Relaxed structures from a DFT study of these cases:
- MoCl5 adsorbed on a full inhibitor layer of 3-hexyne (bound by hexyne + H* → C6H11*; 2.7 per nm²) on amorphous TiO2 with 4.1 OH per nm²
- the reaction O-H* + MoCl5 → O-MoCl4* + HCl at a full inhibitor layer of 3-hexyne (bound by hexyne + H* → C6H11*; 2.7 per nm²) on amorphous TiO2 with 4.1 OH per nm²
- the reaction MoCl5 → MoCl4* + Cl* at a full inhibitor layer of 3-hexyne (bound by hexyne + H* → C6H11*; 2.7 per nm²) on amorphous TiO2 with 4.1 OH per nm²
- the reaction O-[C6H11]* + MoCl5 → O-MoCl4* + [C6H11]Cl at a full inhibitor layer of 3-hexyne (bound by hexyne + H* → C6H11*; 2.7 per nm²) on amorphous TiO2 with 4.1 OH per nm²
- MoCl5 adsorbed on a full inhibitor layer of 3-hexyne (bound by hexyne + H* → C6H11*; 2.7 per nm²), less one molecule per cell, on amorphous TiO2 with 4.1 OH per nm²
- the reaction MoCl5 → MoCl4* + Cl* at a full inhibitor layer of 3-hexyne (bound by hexyne + H* → C6H11*; 2.7 per nm²), less one molecule per cell, on amorphous TiO2 with 4.1 OH per nm²
- the reaction O-H* + MoCl5 → O-MoCl4* + HCl at a full inhibitor layer of 3-hexyne (bound by hexyne + H* → C6H11*; 2.7 per nm²), less one molecule per cell, on amorphous TiO2 with 4.1 OH per nm²
- the reaction O-[C6H11]* + MoCl5 → O-MoCl4* + [C6H11]Cl at a full inhibitor layer of 3-hexyne (bound by hexyne + H* → C6H11*; 2.7 per nm²), less one molecule per cell, on amorphous TiO2 with 4.1 OH per nm²

They can include metastable forms and reference structures, such as a clean host or a free molecule. Learned potentials proposed many of the starting structures, and made any amorphous part.

A slab (C24Cl5H46MoO75Ti36, net moment 1 μB), relaxed in r2SCAN+rVV10 with the first 47 atoms held:
187
Lattice="13 0 0 -6.5 11.2583 0 0 0 30" pbc="T T F"
O 7.145 3.862 6
O -3.152 5.491 6.403
O 4.19 3.112 6.476
O 3.922 0.177 6.751
Ti 8.773 4.061 6.781
O -2.293 8.465 6.923
O 9.6 2.466 7.042
Ti 5.65 3.967 7.07
Ti -2.344 6.75 7.475
Ti 3.905 1.723 7.724
O 5.365 5.664 7.66
Ti -2.189 10.043 7.885
O -0.652 6.258 7.987
Ti 9.406 1.253 8.396
O 8.118 4.448 8.43
O 4.618 8.38 8.356
O 4.009 11.092 8.418
O 5.609 2.754 8.466
O 7.615 0.843 8.588
O 2.293 1.978 8.579
O -0.467 9.516 8.633
O -3.709 9.711 8.83
Ti 5.281 6.845 9.042
O 4.681 0.531 9.054
O -3.212 6.684 9.059
O 7.301 7.459 9.077
O 1.489 4.777 9.332
O 6.505 10.214 9.357
Ti 4.756 9.804 9.48
Ti 6.247 1.338 9.596
Ti 8.244 5.801 9.605
Ti 0.101 5.889 9.558
Ti -5.105 9.102 9.731
O 9.809 2.031 9.945
O 3.756 6.204 9.909
Ti 1.299 1.832 10.098
Ti 0.307 9.35 10.187
O 2.165 9.78 10.227
O -0.526 1.768 10.281
O 6.402 5.481 10.282
O 0.693 7.411 10.531
Ti 2.87 4.807 10.566
O -1.097 5.112 10.661
O 4.293 3.589 10.766
O 5.373 8.192 10.752
O -0.17 11.157 10.923
O 1.778 0.325 10.963
O 6.783 2.568 11.066
Ti 10.99 1.428 11.202
O 8.906 5.044 11.157
O 1.804 3.085 11.336
O -1.388 8.987 11.284
O 4.383 10.731 11.271
Ti 5.81 4.255 11.442
O -4.386 8.766 11.428
Ti -2.451 4.958 11.843
Ti 2.665 10.156 11.962
O 1.959 5.52 12.106
O 8.758 0.736 12.162
O 10.679 3.059 12.157
Ti 1.519 7.301 12.288
Ti -2.85 8.575 12.338
O 4.692 5.591 12.363
Ti 5.081 7.514 12.374
O 3.122 8.137 12.356
O 0.928 9.358 12.424
O -2.454 6.767 12.537
Ti -0.745 10.423 12.602
Ti 2.143 0.064 12.727
Ti 7.448 1.875 12.701
O -2.693 10.594 12.773
O 6.804 6.989 12.987
O 11.931 1.198 13.081
Ti 1.849 3.391 13.206
O 6.338 3.864 13.299
O 6.253 0.744 13.455
O 5.451 8.962 13.516
O 2.141 1.631 13.572
O -5.58 10.328 13.627
O -2.21 4.762 13.801
O 0.462 6.888 13.843
Ti -1.484 2.995 13.884
O 0.244 3.672 13.945
H 0.257 5.949 13.989
O -1.13 9.135 13.978
O 3.483 10.514 14.007
Ti 5.437 10.828 13.958
O -3.791 8.185 14.064
Ti 7.29 8.342 14.055
O 8.341 2.576 14.187
O 3.231 3.991 14.223
Ti 4.75 4.939 14.183
Ti -2.952 6.438 14.44
O 4.304 6.652 14.661
H 7.143 0.372 14.905
O 8.518 5.604 15.013
Ti 7.472 4.149 15.062
O 10.699 2.369 15.34
Ti -0.334 8.223 15.263
O 1.407 8.881 15.314
O 7.839 0.326 15.589
O -1.69 6.952 15.563
Ti 2.722 10.036 15.607
H -2.777 10.316 15.642
O 5.843 11.193 15.631
H 3.59 1.554 15.664
O 5.852 4.678 15.651
O 6.723 7.973 15.72
H 5.275 1.052 15.763
H 1.279 1.61 15.753
Ti 9.022 1.853 15.905
Ti 4.994 7.485 16.153
C 4.322 1.045 16.291
H -0.202 2.342 16.316
O 3.975 8.95 16.36
C 0.608 1.671 16.616
O 8.08 3.201 16.57
C -2.626 10.86 16.577
C -0.022 0.321 16.779
O -0.825 9.286 16.8
O 9.799 0.273 16.891
H -3.582 10.865 17.114
H 4.446 1.621 17.211
Cl 0.986 6.455 17.208
C -1.6 10.128 17.386
H 1.649 3.319 17.491
Cl -1.611 4.48 17.476
H 5.809 9.848 17.631
H 7.403 6.334 17.744
O 4.852 6.587 17.683
C 1.322 2.32 17.79
C 6.393 10.742 17.822
H 6.103 4.164 18.006
H 2.211 1.769 18.098
C 9.607 0.37 18.249
H 1.876 9.869 18.174
H 10.609 2.201 18.289
H 8.286 5.081 18.598
H 0.662 2.436 18.651
C 4.887 5.732 18.737
C 7.416 5.734 18.656
C 6.139 4.911 18.806
Mo -0.623 6.128 18.826
C -1.394 10.353 18.752
C 10.056 1.468 18.873
Cl -2.509 7.335 18.882
H 4.138 9.082 18.902
C 2.45 10.449 18.909
H -4.742 9.141 19.05
H 3.5 0.459 19.081
H -0.56 9.818 19.197
C -6.07 10.851 19.209
H 1.207 0.349 19.292
H 3.006 6.363 19.331
H 5.682 1.728 19.376
H 7.549 6.412 19.503
C 4.344 0.02 19.612
C 3.83 5.692 19.561
C 3.456 9.539 19.618
H 1.712 10.808 19.633
H 6.656 8.747 19.662
C 7.449 9.498 19.691
H 6.153 4.367 19.752
H 6.117 11.178 19.873
H 8.123 3.021 20.115
H 9.643 3.912 20.057
H 2.937 8.74 20.145
C 5.252 1.125 20.178
Cl 0.453 7.748 20.19
C 9.886 1.774 20.324
H 4.042 10.109 20.341
C 9.126 3.083 20.543
Cl -0.273 4.612 20.459
H -2.57 10.708 20.453
H 2.861 4.099 20.573
H -5.177 9.555 20.716
H 6.072 0.694 20.755
H 9.377 0.955 20.837
H 4.682 1.783 20.834
H 10.877 1.864 20.785
C 3.658 4.831 20.767
H 4.563 4.254 20.968
H 9.037 3.313 21.607
H 2.355 6.208 21.822
C 3.273 5.646 22.003
H 4.061 6.36 22.254
H 3.11 4.998 22.867

A slab (C24Cl5H46MoO75Ti36, net moment 1 μB), relaxed in r2SCAN+rVV10 with the first 47 atoms held:
187
Lattice="13 0 0 -6.5 11.2583 0 0 0 30" pbc="T T F"
O 7.145 3.862 6
O -3.152 5.491 6.403
O 4.19 3.112 6.476
O 3.922 0.177 6.751
Ti 8.773 4.061 6.781
O -2.293 8.465 6.923
O 9.6 2.466 7.042
Ti 5.65 3.967 7.07
Ti -2.344 6.75 7.475
Ti 3.905 1.723 7.724
O 5.365 5.664 7.66
Ti -2.189 10.043 7.885
O -0.652 6.258 7.987
Ti 9.406 1.253 8.396
O 8.118 4.448 8.43
O 4.618 8.38 8.356
O 4.009 11.092 8.418
O 5.609 2.754 8.466
O 7.615 0.843 8.588
O 2.293 1.978 8.579
O -0.467 9.516 8.633
O -3.709 9.711 8.83
Ti 5.281 6.845 9.042
O 4.681 0.531 9.054
O -3.212 6.684 9.059
O 7.301 7.459 9.077
O 1.489 4.777 9.332
O 6.505 10.214 9.357
Ti 4.756 9.804 9.48
Ti 6.247 1.338 9.596
Ti 8.244 5.801 9.605
Ti 0.101 5.889 9.558
Ti -5.105 9.102 9.731
O 9.809 2.031 9.945
O 3.756 6.204 9.909
Ti 1.299 1.832 10.098
Ti 0.307 9.35 10.187
O 2.165 9.78 10.227
O -0.526 1.768 10.281
O 6.402 5.481 10.282
O 0.693 7.411 10.531
Ti 2.87 4.807 10.566
O -1.097 5.112 10.661
O 4.293 3.589 10.766
O 5.373 8.192 10.752
O -0.17 11.157 10.923
O 1.778 0.325 10.963
O 6.783 2.568 11.066
Ti 10.99 1.429 11.202
O 8.906 5.044 11.157
O 1.804 3.085 11.336
O -1.389 8.987 11.283
O 4.383 10.731 11.271
Ti 5.81 4.255 11.441
O -4.386 8.766 11.428
Ti -2.451 4.958 11.843
Ti 2.665 10.157 11.961
O 1.959 5.52 12.106
O 8.757 0.736 12.162
O 10.679 3.06 12.157
Ti 1.519 7.301 12.288
Ti -2.849 8.575 12.338
O 4.692 5.591 12.363
Ti 5.08 7.514 12.374
O 3.122 8.137 12.356
O 0.927 9.358 12.424
O -2.454 6.768 12.537
Ti -0.745 10.423 12.602
Ti 2.143 0.064 12.727
Ti 7.447 1.875 12.702
O -2.693 10.595 12.773
O 6.804 6.989 12.988
O 11.931 1.199 13.082
Ti 1.849 3.391 13.205
O 6.338 3.863 13.299
O 6.253 0.744 13.455
O 5.451 8.962 13.516
O 2.141 1.631 13.572
O -5.579 10.327 13.627
O -2.21 4.762 13.801
O 0.463 6.887 13.842
Ti -1.484 2.996 13.884
O 0.244 3.673 13.945
H 0.258 5.948 13.988
O -1.13 9.133 13.976
O 3.484 10.515 14.006
Ti 5.438 10.828 13.958
O -3.791 8.185 14.064
Ti 7.29 8.342 14.056
O 8.341 2.576 14.188
O 3.231 3.99 14.223
Ti 4.75 4.939 14.182
Ti -2.953 6.438 14.441
O 4.303 6.652 14.66
H 7.143 0.371 14.906
O 8.518 5.604 15.013
Ti 7.473 4.148 15.063
O 10.699 2.371 15.341
Ti -0.333 8.222 15.262
O 1.408 8.881 15.31
O 7.84 0.325 15.59
H 3.602 1.556 15.644
O -1.69 6.952 15.563
Ti 2.722 10.036 15.606
H -2.761 10.324 15.627
O 5.845 11.192 15.631
O 5.852 4.677 15.65
O 6.721 7.972 15.72
H 5.289 1.068 15.782
H 1.278 1.612 15.754
Ti 9.022 1.853 15.906
Ti 4.993 7.484 16.153
C 4.324 1.054 16.288
H -0.205 2.342 16.316
O 3.975 8.95 16.36
C 0.606 1.673 16.617
O 8.08 3.201 16.57
C -2.62 10.866 16.565
C -0.021 0.322 16.78
O -0.823 9.288 16.797
O 9.801 0.273 16.889
H -3.58 10.864 17.094
H 4.421 1.631 17.209
Cl 0.988 6.458 17.205
C -1.598 10.134 17.379
H 1.644 3.323 17.491
Cl -1.609 4.484 17.478
H 5.817 9.845 17.631
H 7.402 6.346 17.747
O 4.849 6.585 17.682
C 1.318 2.324 17.791
C 6.397 10.742 17.822
H 6.106 4.172 18.01
H 2.207 1.774 18.1
C 9.61 0.372 18.247
H 1.88 9.871 18.177
H 10.614 2.203 18.282
H 8.289 5.09 18.591
H 0.657 2.439 18.65
C 4.89 5.738 18.742
C 7.42 5.743 18.657
C -1.394 10.36 18.744
C 6.144 4.919 18.81
Mo -0.621 6.135 18.824
C 10.06 1.472 18.869
Cl -2.507 7.34 18.881
H 4.144 9.089 18.904
C 2.454 10.453 18.911
H 3.493 0.459 19.068
H -4.731 9.152 19.057
H -0.56 9.828 19.192
C -6.07 10.855 19.21
H 1.203 0.357 19.295
H 5.674 1.743 19.33
H 3.01 6.37 19.34
H 7.557 6.417 19.505
C 4.345 0.033 19.599
C 3.838 5.704 19.573
C 3.46 9.544 19.62
H 1.717 10.813 19.634
H 6.668 8.749 19.666
C 7.457 9.505 19.696
H 6.16 4.374 19.755
H 6.115 11.177 19.872
H 9.651 3.919 20.046
C 5.249 1.152 20.144
H 8.131 3.03 20.107
H 2.943 8.744 20.147
Cl 0.455 7.758 20.183
C 9.891 1.782 20.318
H 4.046 10.115 20.343
H -2.559 10.729 20.45
C 9.133 3.092 20.535
Cl -0.266 4.622 20.459
H 2.889 4.111 20.604
H 6.073 0.734 20.725
H -5.173 9.566 20.721
H 9.382 0.964 20.834
H 4.677 1.818 20.79
H 10.883 1.872 20.779
C 3.676 4.856 20.79
H 4.589 4.294 20.999
H 9.045 3.326 21.597
H 2.35 6.225 21.826
C 3.278 5.683 22.014
H 4.053 6.415 22.252
H 3.129 5.046 22.887

A slab (C24Cl4H45MoO75Ti36, net moment 1 μB), relaxed in r2SCAN+rVV10 with the first 47 atoms held:
185
Lattice="13 0 0 -6.5 11.2583 0 0 0 30" pbc="T T F"
O 7.145 3.862 6
O -3.152 5.491 6.403
O 4.19 3.112 6.476
O 3.922 0.177 6.751
Ti 8.773 4.061 6.781
O -2.293 8.465 6.923
O 9.6 2.466 7.042
Ti 5.65 3.967 7.07
Ti -2.344 6.75 7.475
Ti 3.905 1.723 7.724
O 5.365 5.664 7.66
Ti -2.189 10.043 7.885
O -0.652 6.258 7.987
Ti 9.406 1.253 8.396
O 8.118 4.448 8.43
O 4.618 8.38 8.356
O 4.009 11.092 8.418
O 5.609 2.754 8.466
O 7.615 0.843 8.588
O 2.293 1.978 8.579
O -0.467 9.516 8.633
O -3.709 9.711 8.83
Ti 5.281 6.845 9.042
O 4.681 0.531 9.054
O -3.212 6.684 9.059
O 7.301 7.459 9.077
O 1.489 4.777 9.332
O 6.505 10.214 9.357
Ti 4.756 9.804 9.48
Ti 6.247 1.338 9.596
Ti 8.244 5.801 9.605
Ti 0.101 5.889 9.558
Ti -5.105 9.102 9.731
O 9.809 2.031 9.945
O 3.756 6.204 9.909
Ti 1.299 1.832 10.098
Ti 0.307 9.35 10.187
O 2.165 9.78 10.227
O -0.526 1.768 10.281
O 6.402 5.481 10.282
O 0.693 7.411 10.531
Ti 2.87 4.807 10.566
O -1.097 5.112 10.661
O 4.293 3.589 10.766
O 5.373 8.192 10.752
O -0.17 11.157 10.923
O 1.778 0.325 10.963
O 6.788 2.574 11.075
Ti 10.989 1.433 11.203
O 8.913 5.052 11.16
O 1.797 3.082 11.333
O -1.387 8.986 11.287
O 4.387 10.737 11.264
Ti 5.804 4.257 11.44
O -4.378 8.782 11.432
Ti -2.445 4.969 11.849
Ti 2.674 10.141 11.954
O 2.001 5.476 12.109
O 8.783 0.751 12.166
O 10.693 3.078 12.151
Ti 1.547 7.27 12.267
Ti -2.84 8.601 12.347
O 4.705 5.616 12.358
Ti 5.075 7.541 12.381
O 3.145 8.177 12.366
O 0.94 9.398 12.423
O -2.471 6.778 12.559
Ti -0.725 10.415 12.626
Ti 2.15 0.079 12.732
Ti 7.474 1.871 12.691
O -2.686 10.599 12.792
O 6.803 7.022 13.012
O 11.895 1.198 13.102
Ti 1.837 3.425 13.202
O 6.311 3.885 13.317
O 6.278 0.745 13.461
O 2.172 1.654 13.547
O 5.447 8.991 13.536
O 0.534 6.965 13.717
O -5.576 10.351 13.657
O -2.241 4.774 13.822
Ti -1.495 3.009 13.89
O 0.231 3.595 13.964
O -1.142 9.082 13.97
O 3.475 10.547 14.039
Ti 5.447 10.846 13.99
O -3.797 8.19 14.091
Ti 7.276 8.362 14.091
O 8.362 2.639 14.167
O 3.226 4.004 14.236
Ti 4.724 4.968 14.169
Ti -2.984 6.451 14.429
O 4.261 6.693 14.63
H 7.136 0.459 14.903
Ti 7.433 4.197 15.034
O 8.494 5.659 14.979
Ti -0.122 8.018 15.005
O 10.722 2.427 15.397
O 1.264 9.085 15.435
O 7.84 0.44 15.583
H 3.988 1.223 15.559
O 5.838 4.755 15.646
Ti 2.708 10.141 15.634
O -1.7 6.926 15.658
O 6.667 7.983 15.747
O 5.829 11.208 15.673
H -2.406 10.058 15.767
H 1.418 1.491 15.915
Ti 9.019 1.946 15.885
Ti 4.923 7.51 16.129
H -0.075 2.321 16.242
H 5.575 0.866 16.254
C 4.502 0.818 16.434
O 3.898 8.977 16.355
O 8.06 3.284 16.55
C 0.649 1.632 16.684
C -2.445 10.634 16.693
C -0.081 0.331 16.847
Cl 0.957 6.453 16.833
O 9.786 0.346 16.911
H -3.496 10.619 17.011
H 4.285 1.475 17.278
O -1.021 8.764 17.324
H 1.626 3.294 17.614
Cl -1.848 4.662 17.6
O 4.665 6.583 17.634
Mo -1.254 6.872 17.689
C -1.651 9.894 17.734
H 5.566 9.946 17.713
H 7.14 6.189 17.834
C 1.245 2.313 17.906
H 1.429 10.201 17.926
C 6.21 10.798 17.909
H 5.773 4.086 17.994
C 9.429 0.437 18.236
H 2.079 1.754 18.332
Cl -3.336 7.519 18.417
H 10.637 2.116 18.466
C 4.559 5.694 18.646
H 0.5 2.466 18.689
C 5.766 4.821 18.807
H 7.93 4.956 18.796
C 7.066 5.618 18.76
H 3.466 8.978 18.793
C 2.025 10.61 18.752
C 9.933 1.448 18.959
C -1.551 10.206 19.045
H 3.553 0.554 19.069
H 2.662 6.399 19.085
H 5.842 1.581 19.313
C 6.654 10.929 19.33
H 1.057 0.271 19.424
C 3.429 5.685 19.372
H 7.662 9.012 19.445
H 1.293 11.054 19.43
C 2.773 9.482 19.467
H 7.13 6.32 19.594
C 4.3 0.099 19.719
H 5.688 4.269 19.745
H -0.943 9.55 19.662
Cl -0.424 6.802 19.84
H 2.065 8.737 19.837
H 12.373 0.201 19.894
H 5.961 8.952 19.902
C 6.871 9.556 19.963
H 7.964 3.064 20.102
C 5.315 1.157 20.171
H 9.524 3.878 20.2
H 2.194 4.24 20.3
H 3.34 9.872 20.315
C 9.636 1.717 20.397
C 3.104 4.809 20.532
C 8.931 3.057 20.608
H -2.733 10.981 20.6
H 4.813 1.967 20.701
H 3.893 4.075 20.704
H 6.057 0.723 20.845
H 9.034 0.91 20.821
H 10.579 1.721 20.957
H 7.148 9.644 21.015
H 2.065 6.352 21.65
H 8.767 3.251 21.669
C 2.86 5.62 21.808
H 3.762 6.162 22.098
H 2.563 4.974 22.637

A slab (C24Cl5H46MoO75Ti36, net moment 1 μB), relaxed in r2SCAN+rVV10 with the first 47 atoms held:
187
Lattice="13 0 0 -6.5 11.2583 0 0 0 30" pbc="T T F"
O 7.145 3.862 6
O -3.152 5.491 6.403
O 4.19 3.112 6.476
O 3.922 0.177 6.751
Ti 8.773 4.061 6.781
O -2.293 8.465 6.923
O 9.6 2.466 7.042
Ti 5.65 3.967 7.07
Ti -2.344 6.75 7.475
Ti 3.905 1.723 7.724
O 5.365 5.664 7.66
Ti -2.189 10.043 7.885
O -0.652 6.258 7.987
Ti 9.406 1.253 8.396
O 8.118 4.448 8.43
O 4.618 8.38 8.356
O 4.009 11.092 8.418
O 5.609 2.754 8.466
O 7.615 0.843 8.588
O 2.293 1.978 8.579
O -0.467 9.516 8.633
O -3.709 9.711 8.83
Ti 5.281 6.845 9.042
O 4.681 0.531 9.054
O -3.212 6.684 9.059
O 7.301 7.459 9.077
O 1.489 4.777 9.332
O 6.505 10.214 9.357
Ti 4.756 9.804 9.48
Ti 6.247 1.338 9.596
Ti 8.244 5.801 9.605
Ti 0.101 5.889 9.558
Ti -5.105 9.102 9.731
O 9.809 2.031 9.945
O 3.756 6.204 9.909
Ti 1.299 1.832 10.098
Ti 0.307 9.35 10.187
O 2.165 9.78 10.227
O -0.526 1.768 10.281
O 6.402 5.481 10.282
O 0.693 7.411 10.531
Ti 2.87 4.807 10.566
O -1.097 5.112 10.661
O 4.293 3.589 10.766
O 5.373 8.192 10.752
O -0.17 11.157 10.923
O 1.778 0.325 10.963
O 6.797 2.584 11.13
Ti 10.988 1.399 11.192
O 8.926 5.047 11.157
O 4.379 10.73 11.237
O -1.343 8.965 11.309
O 1.802 3.076 11.355
Ti 5.803 4.253 11.436
O -4.385 8.725 11.428
Ti -2.442 4.929 11.851
Ti 2.674 10.15 11.98
O 1.92 5.523 12.086
O 8.809 0.762 12.211
O 10.68 3.031 12.158
O 4.628 5.582 12.3
Ti 1.522 7.308 12.268
O 3.121 8.15 12.303
Ti -2.825 8.575 12.304
Ti 5.061 7.518 12.362
O -2.376 6.745 12.541
O 0.95 9.384 12.452
Ti -0.717 10.451 12.646
Ti 2.174 0.088 12.736
O -2.677 10.578 12.723
Ti 7.532 1.912 12.763
O 6.798 6.963 12.879
O 11.895 1.153 13.095
Ti 1.798 3.366 13.227
O 6.281 0.794 13.449
O 6.239 3.958 13.381
O 5.555 8.986 13.404
O 2.179 1.642 13.616
O -5.519 10.342 13.636
O -2.254 4.688 13.834
O 0.467 6.954 13.822
Ti -1.571 2.909 13.9
H 0.136 6.046 13.901
Ti 7.36 8.317 13.906
O 3.555 10.397 13.941
O 0.154 3.542 13.957
O -3.711 8.202 14.026
Ti 5.455 10.788 13.996
Ti 4.642 5.049 14.118
O -1.066 9.27 14.084
O 3.137 4.071 14.233
O 8.294 2.724 14.267
Ti -2.912 6.436 14.384
O 4.234 6.783 14.464
H 7.304 0.454 14.743
O 8.404 5.674 14.663
Ti 7.343 4.299 14.977
O 8.093 0.327 15.308
Ti -0.322 8.242 15.327
O 10.575 2.139 15.364
O -1.595 6.807 15.492
O 1.454 8.785 15.526
O 5.829 5.206 15.607
O 6.819 7.959 15.584
Ti 2.846 9.907 15.606
H 1.158 5.649 15.748
O 5.862 11.169 15.681
H 4.678 0.057 15.968
Ti 5.189 7.286 16.035
Ti 8.984 1.811 16.117
O 4.207 8.842 16.124
H 3.028 0.62 16.237
H 0.85 1.902 16.218
H -3.403 9.4 16.314
O 8.895 4.004 16.492
H 1.731 4.208 16.545
Cl 6.623 2.477 16.623
C 3.874 0.111 16.705
H 0.021 4.676 16.695
C 1.045 5.05 16.653
H 2.74 7.253 16.832
C 12.86 0.189 16.92
H -0.709 2.215 16.938
O -0.921 8.927 16.918
O 9.57 0.019 17.052
C 0.211 1.639 17.071
C -3.038 9.973 17.175
H 6.156 9.474 17.416
H 4.225 0.727 17.537
H 0.546 11.199 17.475
C 2.737 6.533 17.644
Cl 8.846 6.85 17.584
O 5.052 6.831 17.824
C -1.9 9.206 17.771
C 6.449 10.441 17.804
C 1.415 5.893 17.876
H -3.865 10.034 17.883
H 0.649 6.668 18.019
Mo 9.293 4.675 18.094
C 2.493 10.701 18.195
H 5.208 3.862 18.334
C 3.899 6.264 18.265
C 0.884 2.052 18.371
H 1.081 3.121 18.35
H 3.485 3.506 18.43
C 1.011 10.865 18.403
H 1.837 1.542 18.515
Cl 9.824 2.318 18.498
H 0.606 9.869 18.58
H 4.331 9.894 18.683
H 1.41 5.281 18.781
Cl -1.656 5.174 18.878
C 4.337 3.902 18.986
C 3.291 9.962 18.974
C -1.755 8.822 19.067
H 0.248 1.859 19.234
H -0.853 8.258 19.296
C 6.795 10.46 19.268
H 7.349 1.556 19.387
C 4.07 5.339 19.431
H 7.519 8.413 19.352
H -5.237 10.932 19.451
C 7.078 0.515 19.556
H 5.991 0.464 19.663
Cl 7.708 4.604 19.695
H 5.82 8.572 19.733
H 4.524 3.249 19.842
H 6.069 11.078 19.811
C 6.792 9.053 19.856
H -3.55 9.64 19.883
H 4.911 5.708 20.025
H 3.18 5.379 20.063
H 3.215 8.197 20.129
C -2.636 9.15 20.218
C 2.867 9.234 20.203
H 1.777 9.193 20.275
H 7.527 0.199 20.499
H -3.581 7.22 20.524
H 7.035 9.07 20.921
H -2.111 9.882 20.85
C -2.976 7.934 21.082
H -2.068 7.422 21.408
H 4.536 9.874 21.442
C 3.446 9.865 21.475
H 3.109 10.897 21.586
H -3.534 8.233 21.971
H 3.14 9.305 22.36

A slab (C24Cl5H46MoO75Ti36, net moment 1 μB), relaxed in r2SCAN+rVV10 with the first 47 atoms held:
187
Lattice="13 0 0 -6.5 11.2583 0 0 0 30" pbc="T T F"
O 7.145 3.862 6
O -3.152 5.491 6.403
O 4.19 3.112 6.476
O 3.922 0.177 6.751
Ti 8.773 4.061 6.781
O -2.293 8.465 6.923
O 9.6 2.466 7.042
Ti 5.65 3.967 7.07
Ti -2.344 6.75 7.475
Ti 3.905 1.723 7.724
O 5.365 5.664 7.66
Ti -2.189 10.043 7.885
O -0.652 6.258 7.987
Ti 9.406 1.253 8.396
O 8.118 4.448 8.43
O 4.618 8.38 8.356
O 4.009 11.092 8.418
O 5.609 2.754 8.466
O 7.615 0.843 8.588
O 2.293 1.978 8.579
O -0.467 9.516 8.633
O -3.709 9.711 8.83
Ti 5.281 6.845 9.042
O 4.681 0.531 9.054
O -3.212 6.684 9.059
O 7.301 7.459 9.077
O 1.489 4.777 9.332
O 6.505 10.214 9.357
Ti 4.756 9.804 9.48
Ti 6.247 1.338 9.596
Ti 8.244 5.801 9.605
Ti 0.101 5.889 9.558
Ti -5.105 9.102 9.731
O 9.809 2.031 9.945
O 3.756 6.204 9.909
Ti 1.299 1.832 10.098
Ti 0.307 9.35 10.187
O 2.165 9.78 10.227
O -0.526 1.768 10.281
O 6.402 5.481 10.282
O 0.693 7.411 10.531
Ti 2.87 4.807 10.566
O -1.097 5.112 10.661
O 4.293 3.589 10.766
O 5.373 8.192 10.752
O -0.17 11.157 10.923
O 1.778 0.325 10.963
O 6.801 2.575 11.096
Ti 10.979 1.397 11.199
O 8.924 5.065 11.167
O -1.351 8.969 11.275
O 4.412 10.706 11.253
O 1.807 3.076 11.352
Ti 5.794 4.244 11.418
O -4.349 8.778 11.435
Ti -2.439 4.959 11.855
Ti 2.697 10.119 11.963
O 10.726 3.059 12.136
O 1.907 5.524 12.077
O 8.903 0.747 12.162
O 4.599 5.592 12.274
Ti 1.518 7.304 12.278
O 3.128 8.144 12.3
Ti -2.779 8.601 12.328
Ti 5.068 7.5 12.361
O 0.953 9.38 12.442
O -2.367 6.763 12.559
Ti 2.164 0.05 12.725
Ti 7.59 1.871 12.679
Ti -0.679 10.479 12.664
O -2.649 10.638 12.723
O 6.801 6.931 12.947
O 11.824 1.153 13.135
Ti 1.763 3.332 13.22
O 6.121 3.936 13.327
O 5.519 8.959 13.441
O 6.451 0.716 13.538
O 2.134 1.608 13.601
O -5.549 10.328 13.65
O -2.256 4.711 13.838
Ti -1.604 2.934 13.902
O 0.115 3.527 13.944
H 0.186 6.034 13.932
O 0.503 6.946 13.851
O 8.335 2.91 13.955
O -3.75 8.174 14.048
Ti 7.341 8.313 13.967
O -1.15 9.181 13.969
O 3.505 10.403 14.009
Ti 5.429 10.77 13.995
Ti 4.589 5.005 14.084
O 3.078 4.037 14.241
Ti -2.887 6.458 14.426
O 4.205 6.749 14.452
Ti 7.366 4.317 14.807
O 8.524 5.618 14.953
H 7.546 0.655 15.076
Ti -0.347 8.307 15.306
O 1.454 8.866 15.421
O 10.614 2.222 15.48
O 5.81 5.119 15.531
O -1.595 6.872 15.524
O 6.806 7.903 15.634
O 8.232 0.456 15.739
Ti 2.853 9.899 15.669
O 5.803 11.123 15.69
H 5.32 0.515 15.835
H 3.773 1.356 15.909
H 0.571 5.49 15.904
Ti 5.157 7.208 16.005
H -3.085 10.136 16.021
O 4.141 8.747 16.148
H 1.425 1.395 16.187
C 4.459 0.719 16.474
H 1.366 4.048 16.496
Ti 9.445 1.644 16.637
H -0.107 2.099 16.623
H 2.561 6.934 16.735
C 0.689 4.854 16.781
O -0.882 9.152 16.795
C 12.965 0.031 16.887
Cl 7.684 3.231 16.925
C -2.712 10.671 16.903
C 0.638 1.367 16.953
H -0.293 4.436 17.021
H 4.81 1.279 17.345
H 5.732 9.482 17.442
O 3.393 11.201 17.383
H -3.578 10.867 17.537
C 2.579 6.252 17.585
C -1.758 9.761 17.618
O 4.892 6.631 17.728
C 6.352 10.3 17.782
C 1.26 5.66 17.946
O -2.568 5.696 18.133
C 3.759 6.033 18.19
H 0.546 6.459 18.198
C 1.183 1.802 18.305
H 1.48 2.848 18.26
H 3.837 3.262 18.321
H 7.851 1.109 18.37
H 5.476 3.918 18.364
H 3.851 8.937 18.448
C 2.659 10.653 18.435
H 2.062 1.231 18.602
Cl 10.503 2.599 18.581
H -4.836 8.415 18.735
H 1.333 5.032 18.834
C 4.562 3.789 18.944
C 2.997 9.436 18.889
C -1.677 9.542 18.939
H 0.608 10.923 18.947
C 8.043 0.234 19.003
H 0.428 1.711 19.086
H 6.509 7.971 19.146
C 6.875 10.115 19.166
H -0.937 8.817 19.271
C 4.01 5.149 19.373
C 7.318 8.666 19.381
H -5.314 10.797 19.409
Mo -2.724 4.961 19.607
H 2.003 7.735 19.629
H -2.957 11.113 19.617
H 4.793 3.165 19.811
H 6.062 10.343 19.872
H 3.094 5.023 19.952
H 4.739 5.65 20.018
C 2.31 8.717 20
C -2.495 10.2 20.001
Cl 8.123 4.38 20.164
H 1.402 9.234 20.314
H -3.312 9.537 20.304
C 8.284 0.713 20.436
H 7.62 8.493 20.415
H 9.248 1.21 20.53
Cl -0.761 4.308 20.627
H 7.51 1.423 20.729
H 4.162 7.993 20.871
Cl -2.825 6.786 21.001
H -0.861 11.232 21
H 1.763 11.138 21.138
C 3.255 8.512 21.188
C -1.661 10.53 21.239
H 3.555 9.467 21.623
H -1.206 9.623 21.645
H 2.775 7.914 21.965
H -2.278 10.974 22.021
